Relaxed structures: Fd-3m Fe3O4(100) on I41/amd ThCl4(001)

2 cells of Fe3O4(100) on 1 of ThCl4(001), with [010] along [010]; the film is strained by +2.1% and +2.1% in the plane and −2.3% along its normal. The learned potential PET-MAD placed the film on the substrate, for up to three pairs of terminations. DFT then relaxed up to 6 Å on each side of the interface, with the rest of the substrate held and the rest of the film rigid, and the same atoms of each slab alone.

The interface (40 Cl, 36 Fe, 48 O and 10 Th atoms), relaxed in r2SCAN+rVV10:
134
Lattice="8.5036 0 0 0 8.5036 0 0 0 44.8" pbc="T T F"
Cl 8.502 1.63 7.1
Cl 0.003 6.864 7.098
Cl 6.018 4.25 7.44
Cl 2.481 4.263 7.446
Th 8.501 4.249 8.06
Cl 2.672 0.003 8.829
Cl 5.839 8.494 8.83
Th 0.004 8.5 9.442
Cl 0.002 2.592 10.273
Cl 8.501 5.904 10.273
Cl 4.256 2.676 10.677
Cl 4.24 5.818 10.685
Th 4.254 -0.001 11.27
Cl 1.607 -0.001 11.882
Cl 6.9 0.002 11.881
Cl 1.587 4.252 12.59
Cl 6.916 4.252 12.59
Th 4.252 4.252 13.162
Cl 4.252 1.587 13.734
Cl 4.252 6.916 13.734
Cl 0 1.587 14.461
Cl 0 6.916 14.461
Th 0 4.252 15.033
Cl 2.664 4.252 15.605
Cl 5.839 4.252 15.605
Cl 2.664 0 16.333
Cl 5.839 0 16.333
Th 0 0 16.905
Cl 0 2.664 17.477
Cl 0 5.839 17.477
Cl 4.252 2.664 18.204
Cl 4.252 5.839 18.204
Th 4.252 0 18.776
Cl 1.587 0 19.348
Cl 6.916 0 19.348
Cl 1.483 3.795 20.235
Th 4.11 4.249 20.525
Cl 6.746 3.829 20.845
Cl 4.477 6.943 21.148
Cl 4.117 1.591 21.244
Cl 0.114 6.522 21.781
Cl 0.267 1.422 22.698
Th 0.294 4.193 22.877
Cl 3.15 4.678 23
Cl 6.505 3.476 24.426
Cl 2.887 7.865 24.588
Cl 0.071 6.029 24.997
Cl 6.324 8.42 24.994
Cl 1.637 3.065 25.075
Th 0.52 0.445 25.549
Fe 6.89 2.82 26.622
Fe 2.846 6.901 26.703
O 1.657 1.36 27.308
O 6.061 5.804 27.433
Fe 6.113 7.802 27.406
O 8.19 7.96 27.387
O 5.922 1.543 27.498
O 3.727 3.521 27.501
Fe 1.779 3.687 27.486
O 8.231 3.773 27.452
O 1.665 5.755 27.513
O 4.008 8.088 27.537
Fe 3.857 1.595 27.575
Fe 8.014 5.858 27.557
Fe 4.904 4.701 28.403
Fe 0.676 0.492 28.722
O 6.02 7.967 29.436
Fe 5.819 1.491 29.467
O 6.017 3.623 29.543
Fe 8.056 3.729 29.498
Fe 1.81 5.745 29.549
O 3.835 5.829 29.486
O 8.161 5.813 29.517
Fe 3.938 7.966 29.543
O 3.776 1.521 29.595
O 8.005 1.631 29.588
O 1.604 3.732 29.559
O 1.807 7.819 29.608
Fe 2.706 2.643 30.626
Fe 7.033 6.867 30.587
O 5.939 1.583 31.517
Fe 3.806 5.802 31.535
O 3.802 7.855 31.533
O 1.607 1.496 31.638
Fe 7.975 1.643 31.56
Fe 5.972 3.656 31.558
O 8.014 3.675 31.56
O 3.846 3.77 31.623
O 5.908 5.768 31.618
O 1.725 5.864 31.573
Fe 1.687 7.91 31.593
O 8.117 8.006 31.628
Fe 4.858 0.508 32.6
Fe 0.606 4.759 32.6
O 8.087 1.53 33.58
Fe 1.669 1.571 33.618
Fe 3.795 3.696 33.618
O 5.88 3.737 33.58
O 3.835 5.782 33.58
Fe 5.921 5.822 33.618
Fe 8.047 7.948 33.618
O 1.629 7.989 33.58
O 3.755 1.611 33.656
O 1.709 3.656 33.656
O 8.006 5.863 33.656
O 5.961 7.908 33.656
Fe 6.984 2.634 34.635
Fe 2.732 6.885 34.635
O 1.709 1.611 35.614
O 3.755 3.656 35.614
O 5.961 5.863 35.614
O 8.006 7.908 35.614
O 5.88 1.53 35.691
Fe 3.795 1.571 35.653
Fe 1.669 3.696 35.653
O 8.087 3.737 35.691
O 1.629 5.782 35.691
Fe 8.047 5.822 35.653
Fe 5.921 7.948 35.653
O 3.835 7.989 35.691
Fe 0.606 0.508 36.67
Fe 4.858 4.759 36.67
O 3.835 1.53 37.649
O 1.629 3.737 37.649
O 8.087 5.782 37.649
O 5.88 7.989 37.649
Fe 5.921 1.571 37.688
O 8.006 1.611 37.726
O 5.961 3.656 37.726
Fe 8.047 3.696 37.688
Fe 1.669 5.822 37.688
O 3.755 5.863 37.726
O 1.709 7.908 37.726
Fe 3.795 7.948 37.688

The strained slab of Fd-3m Fe3O4(100) alone (36 Fe and 48 O atoms), relaxed in r2SCAN+rVV10:
84
Lattice="8.5036 0 0 0 8.5036 0 0 0 25.6" pbc="T T F"
O 3.849 3.786 8.019
O 8.1 8.039 8.019
O 5.839 1.525 8.102
O 1.886 1.821 8.056
Fe 7.083 2.795 8.07
O 1.586 5.775 8.102
O 6.137 6.073 8.056
Fe 2.83 7.045 8.071
O 8.36 4.045 8.194
O 4.107 8.295 8.193
Fe 3.831 1.847 8.298
Fe 1.911 3.767 8.295
Fe 8.082 6.1 8.298
Fe 6.163 8.019 8.295
Fe 0.733 0.67 8.978
Fe 4.985 4.922 8.978
O 8.091 1.773 10.072
O 6.093 3.774 10.066
O 3.839 6.025 10.071
O 1.842 8.025 10.066
O 3.965 1.715 10.253
O 1.782 3.898 10.251
Fe 8.225 3.903 10.259
O 8.217 5.967 10.253
Fe 3.973 8.155 10.259
O 6.034 8.15 10.25
Fe 6.045 1.728 10.351
Fe 1.793 5.979 10.351
Fe 2.794 2.727 11.307
Fe 7.045 6.979 11.307
Fe 8.067 1.647 12.187
Fe 5.967 3.745 12.187
O 8.02 3.701 12.215
Fe 3.815 5.899 12.187
Fe 1.716 7.996 12.187
O 3.768 7.953 12.215
O 1.674 1.605 12.292
O 5.995 1.676 12.318
O 3.935 3.867 12.282
O 1.743 5.927 12.319
O 5.926 5.857 12.292
O 8.187 8.119 12.282
Fe 4.877 0.558 13.29
Fe 0.626 4.809 13.29
Fe 1.689 1.62 14.307
O 8.107 1.58 14.269
O 3.774 1.661 14.345
O 1.729 3.706 14.345
Fe 3.814 3.746 14.307
O 5.9 3.787 14.269
O 3.855 5.832 14.269
Fe 5.94 5.872 14.307
O 8.026 5.912 14.345
O 1.648 8.038 14.269
O 5.981 7.958 14.345
Fe 8.066 7.998 14.307
Fe 7.003 2.683 15.324
Fe 2.752 6.935 15.324
Fe 3.814 1.62 16.342
O 1.729 1.661 16.303
Fe 1.689 3.746 16.342
O 3.774 3.706 16.303
O 5.981 5.912 16.303
Fe 8.066 5.872 16.342
Fe 5.94 7.998 16.342
O 8.026 7.958 16.303
O 5.9 1.58 16.38
O 8.107 3.787 16.38
O 1.648 5.832 16.38
O 3.855 8.038 16.38
Fe 0.626 0.558 17.359
Fe 4.877 4.809 17.359
O 3.855 1.58 18.338
O 1.648 3.787 18.338
O 8.107 5.832 18.338
O 5.9 8.038 18.338
Fe 5.94 1.62 18.377
O 8.026 1.661 18.415
O 5.981 3.706 18.415
Fe 8.066 3.746 18.377
Fe 1.689 5.872 18.377
O 3.774 5.912 18.415
O 1.729 7.958 18.415
Fe 3.814 7.998 18.377

The interface (40 Cl, 36 Fe, 48 O and 10 Th atoms), relaxed in r2SCAN+rVV10:
134
Lattice="8.5036 0 0 0 8.5036 0 0 0 44.8" pbc="T T F"
Cl 8.502 1.63 6.849
Cl 0.003 6.864 6.847
Cl 6.018 4.25 7.189
Cl 2.481 4.263 7.195
Th 8.501 4.249 7.809
Cl 2.672 0.003 8.578
Cl 5.839 8.494 8.578
Th 0.004 8.5 9.191
Cl 0.002 2.592 10.021
Cl 8.501 5.904 10.022
Cl 4.256 2.676 10.426
Cl 4.24 5.818 10.433
Th 4.254 -0.001 11.019
Cl 1.607 -0.001 11.63
Cl 6.9 0.002 11.63
Cl 1.587 4.252 12.338
Cl 6.916 4.252 12.338
Th 4.252 4.252 12.91
Cl 4.252 1.587 13.482
Cl 4.252 6.916 13.482
Cl 0 1.587 14.21
Cl 0 6.916 14.21
Th 0 4.252 14.782
Cl 2.664 4.252 15.354
Cl 5.839 4.252 15.354
Cl 2.664 0 16.081
Cl 5.839 0 16.081
Th 0 0 16.653
Cl 0 2.664 17.225
Cl 0 5.839 17.225
Cl 4.252 2.664 17.953
Cl 4.252 5.839 17.953
Th 4.252 0 18.525
Cl 1.587 0 19.097
Cl 6.916 0 19.097
Cl 6.875 3.852 19.742
Cl 1.609 3.716 19.788
Th 4.258 4.26 20.394
Cl 4.508 6.963 20.93
Cl 4.19 1.604 21.034
Cl 8.362 6.571 21.307
Th 8.498 4.128 22.027
Cl 7.974 1.342 22.354
Cl 2.662 4.833 22.614
Cl 5.834 4.19 22.82
Cl 2.387 8.109 24.077
Cl 8.246 5.847 24.438
Cl 5.839 8.12 24.375
Cl 1.142 2.88 24.465
Th 0.072 0.254 25.014
Fe 5.534 7.607 26.644
Fe 7.764 5.316 26.721
Fe 3.49 1.089 26.848
O 1.321 1.156 26.786
O 3.259 3.007 26.837
Fe 1.339 3.366 26.788
O 7.787 3.38 26.843
O 5.851 5.679 26.824
O 7.71 7.602 26.785
O 5.471 1.099 26.93
O 1.266 5.293 26.938
O 3.595 7.639 26.893
Fe 2.431 6.472 27.733
Fe 6.617 2.269 27.759
Fe 1.299 1.133 28.742
Fe 3.453 3.298 28.722
Fe 5.627 5.472 28.707
Fe 7.713 7.561 28.732
O 7.746 1.147 28.848
O 1.379 3.191 28.832
O 5.524 3.396 28.837
O 3.54 5.348 28.824
O 7.693 5.492 28.795
O 5.667 7.515 28.808
O 1.311 7.587 28.844
O 3.377 1.218 28.857
Fe 4.543 0.105 29.814
Fe 0.284 4.359 29.807
O 1.286 1.112 30.805
Fe 7.731 1.171 30.817
O 3.509 3.347 30.792
Fe 5.567 3.326 30.81
Fe 3.499 5.405 30.811
O 5.562 5.391 30.776
Fe 1.34 7.549 30.812
O 7.773 7.601 30.783
O 5.646 1.229 30.869
O 7.672 3.253 30.869
O 1.401 5.467 30.867
O 3.428 7.493 30.871
Fe 2.411 2.234 31.835
Fe 6.663 6.486 31.835
O 7.685 1.211 32.814
O 5.64 3.257 32.814
O 3.434 5.463 32.814
O 1.388 7.508 32.814
O 3.514 1.131 32.891
Fe 5.6 1.171 32.853
O 1.308 3.337 32.891
Fe 7.726 3.297 32.853
Fe 1.348 5.423 32.853
O 7.766 5.383 32.891
Fe 3.474 7.548 32.853
O 5.559 7.589 32.891
Fe 0.285 0.108 33.87
Fe 4.537 4.36 33.87
O 5.559 1.131 34.849
O 7.766 3.337 34.849
O 1.308 5.383 34.849
O 3.514 7.589 34.849
O 1.388 1.211 34.926
Fe 3.474 1.171 34.888
Fe 1.348 3.297 34.888
O 3.434 3.257 34.926
Fe 7.726 5.423 34.888
O 5.64 5.463 34.926
Fe 5.6 7.548 34.888
O 7.685 7.508 34.926
Fe 6.663 2.234 35.905
Fe 2.411 6.486 35.905
Fe 1.348 1.171 36.922
O 3.434 1.211 36.884
O 1.388 3.257 36.884
Fe 3.474 3.297 36.922
Fe 5.6 5.423 36.922
O 7.685 5.463 36.884
O 5.64 7.508 36.884
Fe 7.726 7.548 36.922
O 7.766 1.131 36.961
O 5.559 3.337 36.961
O 3.514 5.383 36.961
O 1.308 7.589 36.961
Fe 4.537 0.108 37.94
Fe 0.285 4.36 37.94

The strained slab of Fd-3m Fe3O4(100) alone (36 Fe and 48 O atoms), relaxed in r2SCAN+rVV10:
84
Lattice="8.5036 0 0 0 8.5036 0 0 0 25.6" pbc="T T F"
O 5.538 1.04 7.271
O 1.572 1.326 7.31
O 3.358 3.112 7.312
O 7.895 3.397 7.267
O 1.287 5.292 7.271
O 5.824 5.577 7.31
O 7.609 7.364 7.312
O 3.643 7.648 7.267
Fe 3.555 1.129 7.352
Fe 1.375 3.308 7.352
Fe 7.807 5.381 7.352
Fe 5.627 7.56 7.352
Fe 6.718 2.22 8.106
Fe 2.466 6.472 8.106
Fe 1.378 1.131 9.188
Fe 3.555 3.308 9.189
Fe 5.63 5.383 9.188
Fe 7.806 7.56 9.189
O 7.818 1.119 9.285
O 3.477 1.209 9.34
O 1.456 3.231 9.34
O 5.617 3.32 9.285
O 3.566 5.371 9.285
O 7.729 5.461 9.34
O 5.707 7.483 9.34
O 1.365 7.572 9.286
Fe 4.591 0.093 10.335
Fe 0.34 4.345 10.335
O 1.353 1.107 11.257
Fe 7.794 1.142 11.275
O 3.578 3.331 11.257
Fe 5.64 3.297 11.276
Fe 3.543 5.393 11.274
O 5.606 5.359 11.257
Fe 1.388 7.549 11.277
O 7.83 7.584 11.257
O 5.712 1.216 11.354
O 7.721 3.225 11.354
O 1.46 5.468 11.354
O 3.469 7.477 11.354
Fe 2.464 2.221 12.31
Fe 6.716 6.472 12.31
Fe 5.653 1.158 13.328
O 7.739 1.198 13.29
O 5.693 3.243 13.29
Fe 7.779 3.284 13.328
Fe 1.401 5.409 13.328
O 3.487 5.45 13.29
O 1.442 7.495 13.29
Fe 3.527 7.535 13.328
O 3.567 1.117 13.366
O 1.361 3.324 13.366
O 7.819 5.369 13.366
O 5.613 7.575 13.366
Fe 0.339 0.095 14.345
Fe 4.59 4.346 14.345
O 5.613 1.117 15.324
O 7.819 3.324 15.324
O 1.361 5.369 15.324
O 3.567 7.575 15.324
O 1.442 1.198 15.401
Fe 3.527 1.158 15.363
O 3.487 3.243 15.401
Fe 1.401 3.284 15.363
O 5.693 5.45 15.401
Fe 7.779 5.409 15.363
Fe 5.653 7.535 15.363
O 7.739 7.495 15.401
Fe 6.716 2.221 16.38
Fe 2.464 6.472 16.38
O 7.819 1.117 17.436
Fe 1.401 1.158 17.398
O 3.487 1.198 17.359
O 1.442 3.243 17.359
Fe 3.527 3.284 17.398
O 5.613 3.324 17.436
O 3.567 5.369 17.436
Fe 5.653 5.409 17.398
O 7.739 5.45 17.359
O 5.693 7.495 17.359
Fe 7.779 7.535 17.398
O 1.361 7.575 17.436
Fe 4.59 0.095 18.415
Fe 0.339 4.346 18.415
